Relaxed structures from a DFT study of these cases:
- an O vacancy near the interface of amorphous HfO2 on amorphous InGaZn4O7
- an O vacancy with added 2 H near the interface of amorphous HfO2 on amorphous InGaZn4O7

They can include metastable forms and reference structures, such as a clean host or a free molecule. Learned potentials proposed many of the starting structures, and made any amorphous part.

A periodic cell (Ga11H2Hf40In11O156Zn44, charge +2), relaxed in r2SCAN:
264
Lattice="11 0 0 0 11 0 0 0 26.5684" pbc="T T T"
O 4.407 8.616 0.088
O 2.966 6.463 0.636
O 10.954 7.124 0.553
In 1.495 2.529 0.857
O 6.776 8.975 0.91
O 9.717 9.499 0.896
Zn 7.339 7.116 1.114
Zn 0.132 10.81 1.057
O 6.178 5.555 1.315
O 1.892 9.994 1.302
Zn 2.872 8.376 1.396
Zn 5.893 1.808 1.455
O 1.295 4.487 1.478
O 5.187 10.984 1.522
In 7.984 10.518 1.59
O 10.861 1.58 2.028
Zn 4.416 5.988 1.956
Zn 3.329 0.057 2.118
Zn 10.16 7.917 2.187
O 7.788 1.447 2.311
O 2.627 1.847 2.482
Zn 5.543 9.146 2.497
O 5.383 3.262 2.597
O 8.9 4.122 2.665
Zn 6.927 4.367 2.691
Ga 9.294 2.358 2.773
O 8.416 7.245 2.788
O 4.233 7.806 2.824
Zn 1.456 5.166 3.238
O 3.438 5.426 3.611
O 7.046 9.947 3.586
Zn 0.977 1.826 3.724
O 0.099 6.495 3.655
In 3.722 3.209 3.753
O 10.258 9.159 3.917
O 3.974 10.555 3.982
In 9.047 5.69 4.12
Zn 5.773 0.221 4.373
Zn 8.197 8.651 4.433
O 9.941 1.859 4.514
O 1.709 3.511 4.451
Ga 3.643 7.074 4.537
O 7.096 4.854 4.625
O 2.185 8.331 4.556
Zn 10.118 10.923 4.713
Ga 0.398 7.935 4.775
O 5.015 2.035 5.034
O 1.258 0.281 5.093
Ga 2.727 10.015 5.154
Zn 6.353 3.338 5.453
O 8.271 7.175 5.675
O 5.046 7.366 5.682
Zn 1.029 4.646 5.944
O 10.039 4.927 5.864
Zn 9.541 3.039 6.099
Zn 6.523 6.123 6.07
O 8.904 10.386 6.129
O 2.329 6.045 6.322
O 6.001 10.825 6.385
O 0.081 7.914 6.581
Ga 1.165 1.313 6.654
O 7.752 2.387 6.748
Zn 5.365 8.965 6.711
Zn 4.661 1.275 6.766
Ga 7.679 0.472 6.945
O 0.425 2.946 6.95
O 5.356 4.482 6.878
O 3.284 9.475 6.865
In 9.478 6.531 7.316
O 2.843 1.114 7.409
Zn 3.705 5.261 7.448
Zn 10.182 9.529 7.371
Zn 1.958 7.595 7.569
O 0.149 0.222 7.751
O 7.662 5.455 7.956
O 6.365 8.302 8.306
In 6.604 3.592 8.386
Ga 2.644 10.412 8.441
O 5.226 1.984 8.516
Zn 0.618 3.828 8.74
O 10.708 5.542 8.739
O 7.697 0.224 8.771
O 3.513 6.854 8.845
O 9.413 8.35 8.774
O 2.588 4.094 8.9
O 1.494 9.009 8.889
Zn 3.306 2.305 9.174
Zn 4.649 8.329 9.378
Ga 0.236 0.877 9.48
O 4.213 10.221 9.539
Zn 5.773 0.474 9.57
In 6.753 6.388 9.553
O 2.047 0.72 9.839
In 7.712 9.287 9.789
O 10.674 2.544 9.872
O 5.346 4.845 10.026
In 10.945 8.899 10.331
O 7.371 3.069 10.408
In 3.284 5.459 10.414
O 10.098 10.841 10.44
Zn 8.267 1.31 10.453
Ga 10.287 5.867 10.469
O 6.091 7.921 10.792
O 8.43 6.066 10.878
O 4.024 2.064 11.059
O 0.524 7.069 11.14
O 6.864 10.952 11.134
Zn 5.565 3.314 11.313
O 8.909 8.825 11.524
In 3.352 10.94 11.467
Zn 8.429 4.207 11.641
O 10.427 4.502 11.733
Zn 10.713 2.562 11.85
O 1.592 9.772 11.93
O 2.266 4.598 12.1
O 3.737 6.751 12.129
Zn 2.141 7.94 12.16
Zn 2.668 2.704 12.264
Zn 9.282 10.588 12.264
O 9.021 1.562 12.38
Ga 5.204 7.835 12.44
O 4.533 9.51 12.442
Zn 8.315 7.303 12.529
Zn 6.133 10.693 12.902
O 1.083 1.746 12.974
Zn 0.547 5.501 13.037
O 5.23 3.96 13.162
O 4.46 0.795 13.431
O 6.533 7.042 13.448
O 8.208 4.073 13.571
Zn 3.529 5.161 13.565
Zn 1.021 10.79 13.607
O 1.421 7.177 13.785
Ga 7.92 2.192 13.851
O 9.579 6.601 13.858
O 10.165 9.934 13.906
Zn 6.533 5.094 13.969
O 3.083 3.029 14.274
Zn 10.737 8.069 14.331
O 7.039 9.668 14.315
O 10.997 4.239 14.621
Hf 4.919 2.357 14.709
Zn 4.113 10.282 14.718
O 4.479 8.29 14.836
O 2.172 9.872 14.936
Hf 1.26 2.758 14.983
H 10.293 1.244 15.25
O 9.296 1.408 15.279
Hf 9.271 5.165 15.304
O 3.098 5.763 15.401
Hf 2.577 7.742 15.441
Hf 8.732 10.175 15.361
H 7.001 0.929 15.576
O 0.748 0.979 15.617
O 7.268 5.885 15.626
Hf 6.444 7.836 15.569
O 4.816 0.839 16.1
O 5.133 3.866 16.061
O 8.438 8.298 16.08
O 0.628 8.017 16.152
O 8.203 3.693 16.267
O 7.391 0.56 16.404
O 10.167 9.995 16.711
O 1.942 3.344 16.774
Hf 1.25 10.308 16.887
O 5.35 6.612 17.022
O 9.808 5.986 17.051
O 5.885 9.158 17.062
Hf 3.431 4.732 17.168
O 2.876 8.846 17.199
Hf 8.743 2.1 17.427
Hf 6.639 4.771 17.409
Hf 10.131 7.959 17.52
Hf 5.771 0.134 17.763
O 2.003 0.725 18.02
O 10.25 3.495 18.095
Hf 4.448 7.991 18.213
O 10.266 1.018 18.299
O 2.962 6.323 18.314
O 7.282 3.013 18.445
Hf 0.962 2.326 18.501
O 4.921 4.345 18.529
O 7.718 5.926 18.741
O 0.387 9.352 18.68
O 7.621 0.475 18.796
O 8.752 8.708 18.886
O 4.683 9.945 19.015
O 5.12 1.541 19.24
O 2.341 3.875 19.174
Hf 9.59 5.155 19.201
O 0.179 6.742 19.176
Hf 9.404 10.613 19.578
O 5.617 7.472 19.83
Hf 4.197 3.304 20.115
Hf 1.805 5.708 20.102
Hf 7.668 7.707 20.272
Hf 7.235 2.083 20.407
O 0.695 2.041 20.491
O 8.679 3.723 20.455
Hf 1.138 8.902 20.454
Hf 4.383 0.04 20.634
O 2.732 7.604 20.636
O 2.419 10.42 20.627
O 10.986 4.693 20.728
O 9.024 1.198 20.788
O 8.998 6.445 20.942
O 5.897 3.495 21.127
O 10.887 10.422 21.063
O 3.389 1.746 21.237
O 3.528 5.003 21.211
O 8.37 9.563 21.245
O 6.243 0.519 21.385
Hf 10.087 2.796 21.559
Hf 4.706 7.418 21.692
Hf 1.609 0.825 21.915
O 4.732 9.49 21.919
O 10.985 8.011 22.031
O 6.736 8.011 22.142
O 1.394 5.941 22.322
Hf 10.188 5.943 22.516
O 7.789 2.543 22.647
O 5.746 5.925 22.63
Hf 6.654 10.044 22.706
O 10.829 1.193 22.949
O 1.674 3.172 22.896
Hf 9.946 9.895 22.881
Hf 6.526 4.113 23.014
O 1.572 9.75 23.029
Hf 2.88 4.624 23.145
O 10.284 3.983 23.205
O 3.581 7.35 23.372
O 8.264 5.509 23.456
Hf 1.551 7.718 23.469
O 8.32 10.914 23.543
O 4.596 3.512 23.636
O 2.386 0.982 23.836
O 8.872 8.28 23.759
Hf 7.122 7.113 24.106
O 5.736 0.629 24.215
Hf 0.503 2.477 24.531
O 10.95 6.75 24.466
O 6.112 8.93 24.489
Hf 7.744 1.515 24.65
O 2.433 5.695 24.823
O 10.765 9.73 24.792
Hf 4.077 1.901 24.873
Zn 9.127 4.165 24.92
O 7.182 3.587 24.982
O 9.531 2.118 25.115
Hf 1.854 10.434 25.084
O 5.616 6.118 25.237
O 2.129 8.403 25.297
Hf 3.916 7.145 25.46
O 2.388 2.962 25.562
O 10.968 4.137 25.738
Hf 9.857 8.125 25.663
O 3.691 0.054 25.792
O 8.19 7.038 25.911
O 0.813 0.925 26.064
Hf 5.578 10.194 26.06
O 7.305 0.385 26.302
Zn 5.917 4.411 26.283
O 5.111 2.62 26.4
Hf 1.097 5.653 26.412

A periodic cell (Ga11H2Hf40In11O156Zn44, charge +2), relaxed in r2SCAN:
264
Lattice="11 0 0 0 11 0 0 0 26.5684" pbc="T T T"
O 4.401 8.63 0.105
O 2.961 6.475 0.645
O 10.955 7.138 0.571
In 1.496 2.55 0.849
O 6.77 8.982 0.923
O 9.708 9.511 0.916
Zn 7.333 7.125 1.127
Zn 0.118 10.828 1.056
O 6.174 5.564 1.322
O 1.884 10.005 1.273
Zn 2.863 8.383 1.414
Zn 5.901 1.817 1.452
O 1.298 4.501 1.475
O 5.194 10.994 1.534
In 7.975 10.524 1.611
O 10.857 1.595 2.026
Zn 4.413 6 1.962
Zn 3.327 0.067 2.09
Zn 10.149 7.926 2.196
O 7.783 1.452 2.335
O 2.628 1.856 2.465
Zn 5.53 9.146 2.51
O 5.391 3.265 2.598
O 8.899 4.132 2.664
Zn 6.927 4.376 2.693
Ga 9.292 2.368 2.776
O 8.409 7.253 2.8
O 4.221 7.806 2.838
Zn 1.456 5.17 3.235
O 3.437 5.419 3.605
O 7.037 9.947 3.597
Zn 0.978 1.83 3.707
In 3.722 3.211 3.741
O 0.093 6.491 3.657
O 10.252 9.161 3.919
O 3.969 10.564 3.96
In 9.045 5.695 4.123
Zn 5.766 0.237 4.359
O 1.709 3.508 4.444
Zn 8.191 8.656 4.445
O 9.939 1.866 4.516
O 2.175 8.333 4.531
O 7.098 4.859 4.628
Ga 3.623 7.056 4.555
Zn 10.116 10.931 4.703
Ga 0.393 7.936 4.768
O 5.016 2.042 5.026
O 1.254 0.281 5.065
Ga 2.721 10.016 5.124
Zn 6.356 3.341 5.449
O 8.272 7.177 5.682
O 5.043 7.358 5.68
Zn 1.029 4.649 5.927
O 10.04 4.93 5.867
Zn 9.539 3.044 6.101
Zn 6.525 6.125 6.075
O 8.896 10.386 6.114
O 2.348 6.051 6.276
O 5.995 10.834 6.379
Ga 1.167 1.321 6.621
O 0.089 7.911 6.574
O 7.748 2.39 6.748
Zn 5.373 8.97 6.682
Zn 4.66 1.288 6.757
O 3.276 9.459 6.831
Ga 7.678 0.476 6.933
O 0.429 2.95 6.937
O 5.36 4.475 6.879
In 9.48 6.531 7.319
Zn 10.18 9.529 7.345
O 2.842 1.106 7.371
Zn 3.705 5.255 7.428
Zn 1.968 7.603 7.537
O 0.159 0.217 7.717
O 7.665 5.445 7.961
O 6.373 8.298 8.276
In 6.598 3.586 8.392
Ga 2.638 10.412 8.389
O 5.206 1.986 8.522
Zn 0.625 3.83 8.725
O 10.721 5.547 8.738
O 9.408 8.348 8.743
O 7.7 0.229 8.759
O 3.504 6.839 8.809
O 2.598 4.082 8.882
O 1.505 9.009 8.868
Zn 3.308 2.301 9.192
Zn 4.65 8.308 9.328
Ga 0.236 0.883 9.442
Zn 5.767 0.461 9.539
O 4.21 10.203 9.489
In 6.766 6.371 9.562
O 2.055 0.73 9.798
O 10.676 2.546 9.842
In 7.702 9.283 9.758
O 5.34 4.836 10.04
In 10.944 8.888 10.286
O 7.351 3.071 10.416
In 3.28 5.46 10.391
O 10.134 10.83 10.413
Zn 8.227 1.304 10.468
Ga 10.299 5.852 10.472
O 6.065 7.911 10.754
O 8.442 6.053 10.881
O 4.028 2.016 11.116
O 0.514 7.08 11.131
O 6.835 10.942 11.104
Zn 5.554 3.322 11.348
In 3.344 10.9 11.384
O 8.911 8.839 11.474
Zn 8.436 4.183 11.646
O 10.43 4.482 11.724
Zn 10.686 2.532 11.82
O 1.635 9.76 11.937
O 2.255 4.577 12.054
O 3.728 6.751 12.104
Zn 2.097 7.905 12.178
Zn 9.34 10.584 12.235
Zn 2.631 2.689 12.271
O 9.007 1.538 12.354
Ga 5.214 7.805 12.42
O 4.587 9.518 12.411
Zn 8.377 7.333 12.512
O 1.052 1.731 12.94
Zn 6.243 10.742 12.921
Zn 0.518 5.43 13.075
O 5.206 4.019 13.202
O 6.604 7.085 13.396
O 4.482 0.705 13.548
Zn 3.449 5.165 13.526
O 8.233 4.063 13.579
Zn 1.034 10.781 13.65
O 1.453 7.063 13.797
O 10.224 9.885 13.844
Ga 7.976 2.167 13.925
Zn 6.622 5.152 13.855
O 9.6 6.609 13.857
O 3.021 2.981 14.294
O 7.14 9.708 14.312
Zn 4.024 9.983 14.338
Zn 10.793 8.045 14.35
Hf 4.89 2.295 14.646
O 10.976 4.222 14.644
O 4.511 8.116 14.762
O 2.188 9.661 14.863
Hf 1.167 2.633 14.979
O 9.27 1.511 15.26
Hf 9.284 5.186 15.313
Hf 8.871 10.311 15.325
O 3.118 5.66 15.443
H 4.856 4.857 15.451
Hf 2.583 7.637 15.486
Hf 6.523 7.908 15.547
O 0.988 0.791 15.552
O 7.264 5.929 15.593
H 6.991 0.869 15.675
O 5.083 4.075 15.981
O 8.476 8.383 16.1
O 0.653 7.91 16.177
O 4.97 1.261 16.303
O 8.164 3.785 16.288
O 7.435 0.495 16.468
O 10.274 9.977 16.657
O 1.832 3.272 16.784
Hf 1.339 10.258 16.886
O 5.822 9.235 16.995
O 9.777 6.01 17.08
O 5.453 6.672 17.068
O 2.916 8.814 17.191
Hf 8.768 2.133 17.319
Hf 3.277 4.672 17.293
Hf 6.669 4.842 17.457
Hf 10.116 7.99 17.51
Hf 5.801 0.202 17.805
O 1.982 0.693 18.073
O 10.243 3.509 18.091
Hf 4.517 8.046 18.197
O 10.222 1.019 18.284
O 2.933 6.322 18.325
O 7.27 2.983 18.399
Hf 0.921 2.286 18.525
O 4.883 4.273 18.473
O 0.398 9.339 18.68
O 7.716 5.927 18.785
O 7.58 0.439 18.882
O 8.757 8.718 18.912
O 4.705 9.973 19.036
O 2.318 3.877 19.173
Hf 9.608 5.159 19.212
O 0.182 6.731 19.211
O 5.133 1.558 19.312
Hf 9.382 10.634 19.605
O 5.628 7.496 19.851
Hf 4.198 3.297 20.145
Hf 1.78 5.715 20.152
Hf 7.68 7.73 20.315
Hf 7.231 2.087 20.38
O 8.671 3.717 20.441
O 0.662 2.039 20.517
Hf 1.127 8.906 20.461
Hf 4.385 0.046 20.667
O 2.709 7.596 20.691
O 2.421 10.414 20.665
O 9.009 1.198 20.821
O 10.973 4.689 20.759
O 8.993 6.445 20.97
O 5.908 3.515 21.124
O 10.882 10.424 21.076
O 3.371 1.757 21.248
O 3.515 4.985 21.233
O 8.37 9.57 21.278
O 6.236 0.545 21.434
Hf 10.051 2.802 21.59
Hf 4.707 7.428 21.709
Hf 1.594 0.83 21.934
O 4.738 9.495 21.943
O 10.985 8.005 22.044
O 6.736 8.02 22.173
O 1.389 5.928 22.35
Hf 10.179 5.955 22.546
O 5.744 5.931 22.639
O 7.817 2.57 22.666
Hf 6.66 10.06 22.73
O 1.66 3.154 22.899
Hf 9.961 9.903 22.911
O 10.817 1.188 22.979
Hf 6.53 4.12 23.021
O 1.525 9.757 23.059
O 10.28 3.991 23.233
Hf 2.869 4.601 23.17
O 3.591 7.378 23.392
O 8.261 5.517 23.479
Hf 1.56 7.718 23.474
O 4.6 3.506 23.634
O 8.327 10.921 23.572
O 2.401 0.967 23.843
O 8.885 8.281 23.777
Hf 7.121 7.123 24.128
O 5.739 0.635 24.238
Hf 0.489 2.487 24.543
O 10.959 6.76 24.489
O 6.12 8.941 24.514
Hf 7.745 1.525 24.669
O 2.44 5.706 24.828
O 10.751 9.756 24.838
Hf 4.078 1.899 24.879
Zn 9.118 4.176 24.947
O 7.173 3.595 24.996
O 9.525 2.132 25.149
Hf 1.849 10.438 25.109
O 5.615 6.128 25.25
O 2.122 8.407 25.307
O 2.387 2.982 25.541
Hf 3.917 7.159 25.474
Hf 9.857 8.137 25.683
O 3.689 0.066 25.817
O 10.967 4.149 25.755
O 8.191 7.045 25.93
O 0.815 0.948 26.073
Hf 5.578 10.204 26.078
O 7.302 0.405 26.326
Zn 5.907 4.419 26.293
O 5.096 2.632 26.41
Hf 1.095 5.674 26.413

A periodic cell (Ga11H2Hf40In11O156Zn44, charge +4), relaxed in HSE06:
264
Lattice="11 0 0 0 11 0 0 0 26.5684" pbc="T T T"
O 4.374 8.562 0.067
O 10.936 7.068 0.533
O 2.942 6.415 0.595
In 1.498 2.48 0.824
O 6.752 8.896 0.876
O 9.703 9.446 0.86
Zn 0.14 10.748 1.011
Zn 7.314 7.034 1.054
O 6.138 5.476 1.321
Zn 2.799 8.32 1.3
Zn 5.923 1.707 1.386
O 1.339 4.433 1.426
O 1.82 9.906 1.477
In 7.964 10.426 1.543
O 5.16 10.906 1.491
Zn 4.375 5.962 1.918
O 10.884 1.52 1.983
Zn 3.312 10.99 2.084
Zn 10.182 7.883 2.155
O 7.808 1.324 2.311
O 2.62 1.78 2.434
Zn 5.51 9.108 2.45
O 8.899 4.004 2.579
Zn 6.915 4.246 2.631
Ga 9.31 2.247 2.714
O 5.436 3.062 2.671
O 8.444 7.138 2.727
O 4.181 7.778 2.776
Zn 1.497 5.112 3.172
O 3.459 5.379 3.62
O 0.135 6.427 3.648
O 7.052 9.842 3.553
Zn 0.983 1.711 3.7
In 3.716 3.1 3.708
O 10.258 9.074 3.915
O 4.004 10.489 3.931
In 9.07 5.559 3.986
Zn 5.794 0.163 4.337
Zn 8.199 8.495 4.31
O 1.717 3.422 4.351
Ga 3.651 7.08 4.447
O 9.955 1.731 4.462
O 7.126 4.69 4.567
Zn 10.086 10.815 4.74
Ga 0.402 7.864 4.769
O 2.2 8.286 4.75
O 4.912 1.96 5.127
Ga 2.776 10.011 5.138
O 1.305 0.25 5.204
Zn 6.284 3.238 5.421
O 8.208 7.03 5.601
O 5.007 7.314 5.649
O 10.021 4.776 5.731
Zn 1.031 4.492 5.813
Zn 6.468 6.05 5.835
Zn 9.563 2.888 6.031
O 9.008 10.279 6.254
O 6.135 10.743 6.312
O 2.235 5.847 6.403
O 10.931 7.773 6.541
Zn 5.487 8.905 6.62
Zn 4.595 0.99 6.781
Ga 1.143 1.256 6.766
O 7.829 2.238 6.771
O 3.621 9.854 6.798
O 0.419 2.91 6.935
O 5.535 4.529 6.917
Ga 7.74 0.347 6.981
In 9.468 6.291 7.118
Zn 3.787 5.224 7.367
Zn 10.314 9.427 7.455
O 2.767 1.143 7.673
Zn 1.62 7.138 7.729
O 0.011 0.292 7.879
O 7.936 5.27 8.161
O 6.454 8.112 8.249
In 6.784 3.453 8.298
O 5.335 1.896 8.45
Ga 2.718 10.321 8.417
Zn 0.782 4.037 8.572
O 10.964 5.837 8.639
O 1.565 8.878 8.593
O 2.74 4.076 8.809
O 3.585 6.69 8.838
O 7.58 10.966 8.835
Zn 3.489 2.356 9.127
O 9.711 8.442 9.107
Zn 4.649 8.205 9.246
Ga 0.242 1.052 9.546
In 6.719 6.193 9.528
Zn 5.734 0.373 9.576
In 7.802 9.01 9.64
O 4.241 10.089 9.589
O 0.121 2.778 9.868
O 1.786 0.129 9.97
O 7.727 2.989 10.204
O 5.511 4.562 10.174
Zn 8.294 1.16 10.279
Ga 10.263 6.417 10.258
In 0.418 9.356 10.301
In 3.507 5.276 10.383
O 9.995 0.131 10.608
O 5.923 7.707 10.7
O 8.441 6.367 10.827
O 3.928 1.833 10.978
Zn 5.846 2.712 11.2
O 0.34 7.536 11.222
O 6.577 0.765 11.373
Zn 8.612 4.306 11.355
O 10.494 4.911 11.474
In 3.444 10.8 11.518
Zn 0.621 3.359 11.613
O 8.058 9.272 11.697
O 2.476 4.246 11.921
O 3.569 6.686 12.059
O 1.712 9.776 12.166
Ga 5.105 7.638 12.337
Zn 1.984 7.87 12.312
Zn 9.296 10.69 12.372
Zn 2.818 2.33 12.547
Zn 8.187 7.483 12.561
O 4.698 9.412 12.581
Zn 6.508 10.247 12.65
H 7.734 1.539 12.831
H 4.639 3.926 12.862
O 0.89 2.008 12.996
O 5.443 3.459 13.127
Zn 10.889 5.747 13.147
O 8.126 4.047 13.205
O 8.512 1.317 13.36
Zn 2.743 5.346 13.5
O 6.371 6.931 13.459
O 3.908 0.719 13.555
O 1.382 6.853 13.813
Zn 1.038 10.79 13.805
O 9.486 6.896 13.901
O 10.157 10.001 13.897
Zn 6.641 4.997 13.965
Ga 8.966 2.951 14.421
O 2.909 3.112 14.44
O 7.141 9.535 14.351
Zn 10.928 8.263 14.496
Zn 3.829 9.939 14.488
O 10.593 4.328 14.606
Hf 4.616 2.272 14.856
Hf 0.919 2.639 15.039
O 1.847 9.311 14.974
O 3.141 5.664 15.306
O 4.345 8.24 15.284
O 1.434 0.785 15.471
Hf 6.482 7.853 15.543
Hf 8.763 10.135 15.452
O 10.025 1.911 15.56
O 7.347 5.91 15.59
Hf 9.394 5.734 15.676
Hf 2.388 7.485 15.835
O 5.16 3.88 15.985
O 8.332 3.769 16.067
O 0.277 7.133 16.145
O 8.515 8.209 16.137
O 4.888 0.937 16.226
O 7.756 0.625 16.358
O 10.479 9.713 16.493
O 1.667 3.451 16.74
Hf 3.323 4.672 17.05
O 6.093 9.273 17.021
O 5.601 6.723 17.073
Hf 1.342 10.507 17.081
Hf 8.88 2.14 17.408
Hf 6.551 4.899 17.404
O 2.667 8.999 17.399
O 9.515 6.043 17.622
Hf 6.037 0.236 17.664
O 3.008 6.55 17.67
Hf 10.244 8.01 17.755
Hf 4.547 8.21 18.013
O 2.117 0.976 18.121
O 10.401 0.975 18.166
O 10.184 3.506 18.326
O 4.833 4.4 18.421
O 7.591 3.405 18.521
Hf 0.956 2.487 18.567
O 7.759 0.741 18.82
O 0.254 9.589 18.785
O 4.756 10.127 18.82
O 8.705 8.824 18.861
O 7.36 5.995 18.985
O 2.312 4.074 19.097
O 5.289 1.663 19.225
O 0.515 7.132 19.316
Hf 9.064 4.924 19.413
Hf 9.471 10.688 19.642
O 5.467 7.692 19.759
Hf 4.203 3.339 20.061
Hf 7.577 7.766 20.203
Hf 1.651 5.7 20.289
Hf 4.391 0.078 20.5
O 0.746 2.077 20.516
Hf 7.216 2.093 20.504
Hf 1.14 8.85 20.465
O 2.451 10.395 20.56
O 10.829 4.766 20.707
O 2.705 7.511 20.744
O 9.102 1.31 20.816
O 8.517 3.746 20.939
O 8.959 6.528 20.881
O 3.386 1.759 21.122
O 5.855 3.567 21.088
O 10.92 10.424 21.128
O 3.419 4.901 21.249
O 8.396 9.625 21.24
O 6.241 0.474 21.31
Hf 10.216 2.813 21.643
Hf 4.648 7.483 21.667
Hf 1.638 0.774 21.883
O 4.691 9.548 21.861
O 10.982 7.982 22.053
O 6.706 8.052 22.083
O 1.314 5.855 22.368
O 5.685 5.959 22.592
Hf 10.043 6 22.562
O 7.443 2.345 22.741
Hf 6.576 10.063 22.703
O 1.547 3.103 22.855
Hf 9.88 9.842 22.859
O 10.838 1.174 22.951
Hf 6.485 4.119 23
O 1.636 9.686 22.989
Hf 2.816 4.509 23.16
O 10.219 4.011 23.27
O 8.169 5.483 23.392
O 3.566 7.391 23.376
Hf 1.536 7.663 23.469
O 4.558 3.476 23.638
O 8.269 10.817 23.614
O 8.9 8.128 23.676
O 2.452 0.93 23.761
Hf 7.066 7.096 24.049
O 5.679 0.534 24.221
O 10.936 6.682 24.49
O 6.063 8.878 24.459
Hf 0.448 2.424 24.554
Hf 7.674 1.482 24.652
O 10.761 9.646 24.735
O 2.417 5.676 24.783
Hf 4.063 1.84 24.864
O 7.19 3.589 24.99
Zn 9.1 4.107 24.982
Hf 1.847 10.386 24.977
O 9.485 2.054 25.094
O 5.598 6.072 25.209
O 2.095 8.372 25.301
Hf 3.907 7.105 25.418
O 2.362 2.924 25.502
Hf 9.843 8.061 25.638
O 3.635 0.008 25.801
O 10.942 4.061 25.783
O 8.164 6.997 25.856
O 0.822 0.862 26.014
Hf 5.533 10.136 26.046
O 7.22 0.363 26.325
Zn 5.892 4.373 26.252
O 5.101 2.575 26.382
Hf 1.08 5.607 26.371
